Relaxed surfaces of NaSbFe2O6 (Pbcm)

Miller indices refer to the conventional cell with roughly a = 6.7 Å, b = 5.6 Å, c = 12.4 Å. A slab's termination, or an adsorbate's site, needn't be the most stable one. Unless it was free, the lattice is the bulk crystal's, which may come from another functional.

A (100) slab (16 Fe, 8 Na, 48 O and 8 Sb atoms), relaxed in r2SCAN+U:
80
Lattice="5.5897 0 0 0 12.2947 0 0 0 26.8838" pbc="T T F"
Na 1.399 0 7.374
Na 1.399 6.147 7.374
O 1.417 3.074 7.536
O 1.38 9.221 7.537
O 4.883 1.179 7.732
O 4.883 4.968 7.732
O 3.504 7.326 7.732
O 3.504 11.116 7.732
Fe 5.18 3.074 7.8
Fe 3.208 9.221 7.801
Sb 4.194 0.001 9.131
Sb 4.194 6.147 9.131
Fe 2.288 3.074 9.162
Fe 0.509 9.221 9.162
O 2.404 0.976 9.328
O 2.404 5.171 9.328
O 0.394 7.123 9.328
O 0.394 11.319 9.328
O 4.142 3.074 9.421
O 4.245 9.221 9.422
O 5.2 0.996 10.671
O 1.339 3.074 10.749
O 5.2 5.151 10.671
O 3.186 7.144 10.672
O 1.457 9.221 10.749
O 3.186 11.298 10.672
Sb 1.398 0 10.863
Sb 1.398 6.147 10.863
Fe 5.085 3.074 10.983
Fe 3.301 9.221 10.984
O 2.154 1.125 12.255
O 2.154 5.023 12.255
O 0.642 7.272 12.254
O 0.642 11.17 12.254
Fe 2.283 3.074 12.487
Fe 0.513 9.221 12.487
Na 4.193 0 12.682
O 4.235 3.074 12.675
Na 4.193 6.147 12.682
O 4.15 9.221 12.675
Na 1.397 0 14.202
O 1.44 3.074 14.209
Na 1.397 6.147 14.202
O 1.354 9.221 14.209
Fe 5.077 3.074 14.397
Fe 3.307 9.221 14.397
O 4.948 1.125 14.629
O 4.948 5.023 14.629
O 3.436 7.272 14.629
O 3.436 11.17 14.629
Fe 2.289 3.074 15.9
Fe 0.504 9.221 15.9
Sb 4.191 0 16.021
Sb 4.191 6.147 16.021
O 4.132 3.074 16.134
O 4.251 9.221 16.135
O 2.404 0.996 16.212
O 2.404 5.151 16.212
O 0.39 7.144 16.213
O 0.39 11.298 16.213
O 1.344 3.074 17.462
O 1.448 9.221 17.463
O 5.196 0.976 17.556
O 5.196 5.172 17.556
O 3.186 7.123 17.556
O 3.186 11.319 17.556
Fe 5.081 3.074 17.722
Fe 3.301 9.221 17.722
Sb 1.396 -0.001 17.753
Sb 1.396 6.148 17.753
Fe 2.382 3.074 19.083
Fe 0.41 9.221 19.084
O 2.086 1.179 19.151
O 2.086 4.968 19.151
O 0.707 7.327 19.152
O 0.707 11.115 19.152
O 4.209 3.074 19.347
O 4.172 9.221 19.348
Na 4.191 0 19.51
Na 4.191 6.147 19.51

A (011) slab (24 Fe, 12 Na, 72 O and 12 Sb atoms), relaxed in r2SCAN+U:
120
Lattice="6.7843 0 0 0 13.5057 0 0 0 30.2519" pbc="T T F"
O 4.014 8.201 7.516
O 2.496 10.592 7.569
O 6.006 10.688 7.74
O 4.58 5.3 7.938
Fe 4.248 10.105 7.896
O 4.014 2.024 8.273
Fe 0.929 11.187 8.252
O 1.177 2.118 8.456
Na 1.04 8.096 8.5
Na 5.978 0.808 8.644
O 1.21 13.021 8.752
Sb 4.373 6.977 8.909
Sb 2.61 0.867 8.964
Fe 4.291 3.792 9.136
O 3.991 12.925 9.268
Fe 0.952 3.691 9.463
O 5.887 7.799 9.734
O 4.185 9.985 9.837
O 5.971 3.365 10.037
O 2.789 7.665 10.029
O 0.889 10.069 9.971
O 1.193 5.436 10.099
O 2.73 3.294 10.176
O 4.111 5.531 10.341
Fe 2.599 9.806 10.74
Fe 5.9 9.762 10.663
O 2.644 0.775 10.955
O 5.632 0.766 11.109
Sb 4.257 12.913 11.247
Na 0.745 12.925 11.276
Sb 2.526 6.149 11.364
Na 6.082 6.157 11.38
O 5.645 11.562 11.424
Fe 5.822 2.581 11.825
O 2.761 11.585 11.751
Fe 2.523 2.606 11.914
O 2.681 8.99 12.424
O 1.133 6.87 12.473
O 5.969 8.946 12.486
O 0.771 2.246 12.583
O 2.681 4.518 12.605
O 4.116 2.178 12.717
O 5.623 4.307 12.745
O 4.014 6.687 12.71
Fe 0.915 8.641 13.303
Fe 4.266 8.632 13.321
O 4.079 13.065 13.325
O 1.167 13.092 13.603
Sb 2.567 11.773 13.83
Na 6.034 11.759 13.827
Na 0.739 5.028 13.905
Sb 4.234 5.028 13.88
O 1.176 10.432 14.034
Fe 0.925 1.393 14.346
O 4.06 10.452 14.345
Fe 4.277 1.371 14.383
O 5.615 5.757 15.026
O 4.107 7.907 15.048
O 5.994 1.033 15.142
O 4.056 3.356 15.073
O 0.79 7.846 15.11
O 2.677 0.972 15.203
O 1.169 3.122 15.226
O 2.728 5.522 15.179
Fe 2.508 7.508 15.869
Fe 5.859 7.486 15.906
O 2.725 11.933 15.907
O 5.608 11.953 16.218
Na 6.045 3.851 16.347
Sb 2.55 3.851 16.372
Na 0.751 10.626 16.425
Sb 4.217 10.612 16.422
O 5.617 9.293 16.649
Fe 2.518 0.246 16.931
Fe 5.869 0.237 16.949
O 2.705 9.32 16.927
O 2.77 2.191 17.542
O 1.161 4.571 17.507
O 2.668 6.701 17.535
O 4.103 4.361 17.647
O 6.014 6.633 17.669
O 5.651 2.009 17.779
O 0.815 13.438 17.766
O 4.103 13.395 17.828
Fe 4.261 6.273 18.337
Fe 0.962 6.298 18.427
O 4.023 10.8 18.501
O 1.14 10.822 18.828
Na 0.702 2.722 18.872
Sb 4.259 2.729 18.888
Sb 2.527 9.472 19.005
Na 6.039 9.46 18.976
O 1.153 8.113 19.143
O 4.141 8.104 19.297
Fe 4.186 12.579 19.512
Fe 0.884 12.623 19.589
O 2.673 3.348 19.911
O 4.054 5.585 20.076
O 3.995 1.214 20.223
O 5.592 3.442 20.153
O 0.813 5.514 20.215
O 5.896 12.316 20.281
O 2.599 12.4 20.415
O 0.897 1.08 20.518
Fe 5.833 5.188 20.789
O 2.793 9.459 20.984
Fe 2.493 5.087 21.116
Sb 2.411 1.902 21.342
Sb 4.174 8.011 21.288
O 5.574 9.363 21.5
Na 0.806 8.071 21.608
Na 5.744 0.783 21.752
O 5.607 6.761 21.796
O 2.771 6.855 21.978
Fe 5.856 11.198 21.999
O 2.204 3.579 22.314
Fe 2.537 12.279 22.355
O 0.778 11.696 22.512
O 2.77 0.678 22.736
O 4.288 11.792 22.683

A (010) slab (16 Fe, 8 Na, 48 O and 8 Sb atoms), relaxed in r2SCAN+U:
80
Lattice="6.7843 0 0 0 12.2947 0 0 0 25.1976" pbc="T T F"
O 2.874 1.177 7.492
O 5.679 1.254 7.507
O 5.679 4.893 7.507
O 2.874 4.97 7.492
Fe 2.67 3.074 7.826
Fe 5.951 3.074 7.824
O 4.114 9.221 8.05
Na 0.848 0.006 8.23
Na 0.848 6.141 8.23
Sb 4.279 0.269 8.512
O 0.906 3.074 8.515
Sb 4.279 5.878 8.512
O 0.803 9.221 8.495
O 4.27 3.074 8.785
O 5.638 7.137 8.946
Fe 5.771 9.221 8.913
O 5.638 11.305 8.946
Fe 2.566 9.221 8.991
O 2.805 7.03 9.356
O 2.805 11.412 9.356
O 4.156 1.049 10.35
O 4.156 5.098 10.35
O 1.206 1.137 10.455
Fe 1 3.074 10.518
O 1.206 5.01 10.455
Fe 4.366 3.074 10.677
O 2.669 9.221 10.923
O 5.92 9.221 10.986
Sb 2.56 6.166 11.205
Na 6.071 6.21 11.192
Na 6.071 12.233 11.192
Sb 2.56 12.276 11.205
O 6.1 3.074 11.398
O 2.707 3.074 11.459
Fe 0.883 9.221 11.782
O 1.165 7.287 11.919
Fe 4.25 9.221 11.855
O 1.165 11.155 11.919
O 4.063 7.137 12.172
O 4.063 11.305 12.172
O 2.721 0.99 13.025
O 2.721 5.157 13.025
O 5.619 1.14 13.279
Fe 2.534 3.074 13.342
O 5.619 5.007 13.279
Fe 5.901 3.074 13.415
O 4.077 9.221 13.739
O 0.684 9.221 13.8
Sb 4.224 0.018 13.992
Na 0.713 0.062 14.005
Na 0.713 6.085 14.005
Sb 4.224 6.129 13.992
O 0.864 3.074 14.211
O 4.115 3.074 14.275
Fe 2.418 9.221 14.52
O 5.578 7.284 14.743
Fe 5.784 9.221 14.68
O 5.578 11.158 14.743
O 2.629 7.196 14.847
O 2.629 11.246 14.847
O 3.979 0.882 15.842
O 3.979 5.265 15.842
Fe 4.219 3.074 16.206
O 1.146 0.99 16.252
Fe 1.013 3.074 16.284
O 1.146 5.157 16.252
O 2.514 9.221 16.412
O 5.981 3.074 16.703
Sb 2.506 6.417 16.686
O 5.878 9.221 16.683
Sb 2.506 12.025 16.686
Na 5.936 6.154 16.968
Na 5.936 12.288 16.968
O 2.67 3.074 17.148
Fe 0.833 9.221 17.373
Fe 4.114 9.221 17.372
O 3.91 7.325 17.705
O 1.106 7.402 17.69
O 1.106 11.04 17.69
O 3.91 11.117 17.705

A (012) slab (24 Fe, 12 Na, 72 O and 12 Sb atoms), relaxed in r2SCAN+U:
120
Lattice="6.7843 0 0 0 16.6174 0 0 0 27.7861" pbc="T T F"
O 2.218 11.419 7.37
O 2.892 14.246 7.835
O 1.28 3.756 8.149
Fe 2.411 9.731 8.214
O 3.99 8.736 8.401
Fe 5.817 9.33 8.471
Na 5.951 4.665 8.626
O 4.046 6.005 8.635
O 0.834 8.731 8.585
O 4.384 16.445 8.592
Na 5.713 13.752 8.724
Sb 2.436 12.712 8.816
Fe 2.635 15.944 8.798
O 0.868 16.448 8.764
O 3.982 3.234 8.915
Sb 2.676 4.739 9.009
O 1.093 5.919 9.064
Fe 5.963 0.088 9.42
O 5.594 10.803 9.573
O 2.615 10.851 9.759
O 0.889 13.18 9.802
Fe 4.217 7.499 9.92
Fe 0.912 7.51 10.144
O 4 12.914 10.087
O 5.708 1.511 10.632
O 2.638 15.156 10.593
O 5.925 7.009 10.704
O 5.929 15.152 10.739
Na 0.775 2.804 10.813
Sb 4.246 2.764 10.829
O 2.67 6.877 10.8
O 2.795 1.386 10.904
O 2.652 4.175 10.897
Sb 4.248 11.086 10.934
O 5.605 4.156 10.998
Na 0.68 11.198 10.993
Fe 0.915 14.727 11.323
O 4.03 9.118 11.42
Fe 4.22 14.763 11.438
O 1.129 8.862 11.531
Fe 5.822 5.688 12.187
O 5.616 11.369 12.242
Fe 2.499 5.692 12.284
O 2.743 11.16 12.308
O 1.167 16.199 12.603
O 4.111 13.423 12.737
Sb 2.553 0.931 12.825
O 0.763 5.11 12.823
Sb 2.527 9.213 12.847
Na 6.024 9.165 12.84
O 0.81 13.351 12.757
Na 6.041 0.926 12.903
O 4.1 2.332 12.862
O 4.1 5.036 12.917
O 4.053 16.135 12.928
O 1.155 2.257 13.104
O 2.723 7.304 13.523
Fe 5.878 12.841 13.507
Fe 2.515 12.853 13.501
O 5.631 7.043 13.624
O 1.153 9.575 14.163
Fe 0.907 3.777 14.279
Fe 4.27 3.764 14.286
O 4.061 9.314 14.264
O 5.629 14.36 14.682
O 2.732 0.482 14.858
Sb 4.257 7.405 14.939
Na 0.76 7.452 14.946
O 2.685 11.581 14.869
O 2.684 14.285 14.924
Na 0.744 15.691 14.884
O 2.673 3.194 15.05
O 5.974 3.266 15.029
O 6.022 11.507 14.963
Sb 4.231 15.686 14.961
O 5.617 0.419 15.183
O 1.168 5.248 15.544
O 4.041 5.457 15.478
Fe 4.285 10.925 15.502
Fe 0.962 10.93 15.599
Fe 2.565 1.854 16.349
O 5.656 7.755 16.255
O 2.755 7.5 16.367
Fe 5.87 1.89 16.463
Na 6.104 5.42 16.793
O 1.179 12.461 16.789
Sb 2.536 5.531 16.853
O 4.133 12.443 16.89
O 3.989 15.232 16.882
O 0.855 1.465 17.047
O 4.114 9.741 16.986
Na 6.009 13.813 16.974
Sb 2.538 13.854 16.957
O 0.859 9.608 17.082
O 4.146 1.462 17.193
O 1.076 15.106 17.155
Fe 5.872 9.107 17.642
O 2.785 3.704 17.699
Fe 2.567 9.118 17.866
O 5.895 3.437 17.985
O 4.169 5.766 18.027
O 1.19 5.814 18.213
Fe 0.822 16.529 18.366
O 5.691 10.699 18.722
Sb 4.108 11.879 18.778
O 2.803 13.383 18.871
O 5.916 0.169 19.022
Fe 4.15 0.674 18.988
Sb 4.349 3.905 18.97
Na 1.071 2.866 19.062
O 2.401 0.172 19.194
O 5.951 7.886 19.201
O 2.739 10.613 19.151
Na 0.834 11.952 19.16
Fe 0.968 7.287 19.315
O 2.794 7.881 19.385
Fe 4.373 6.887 19.572
O 5.504 12.861 19.637
O 3.893 2.372 19.951
O 4.566 5.198 20.416
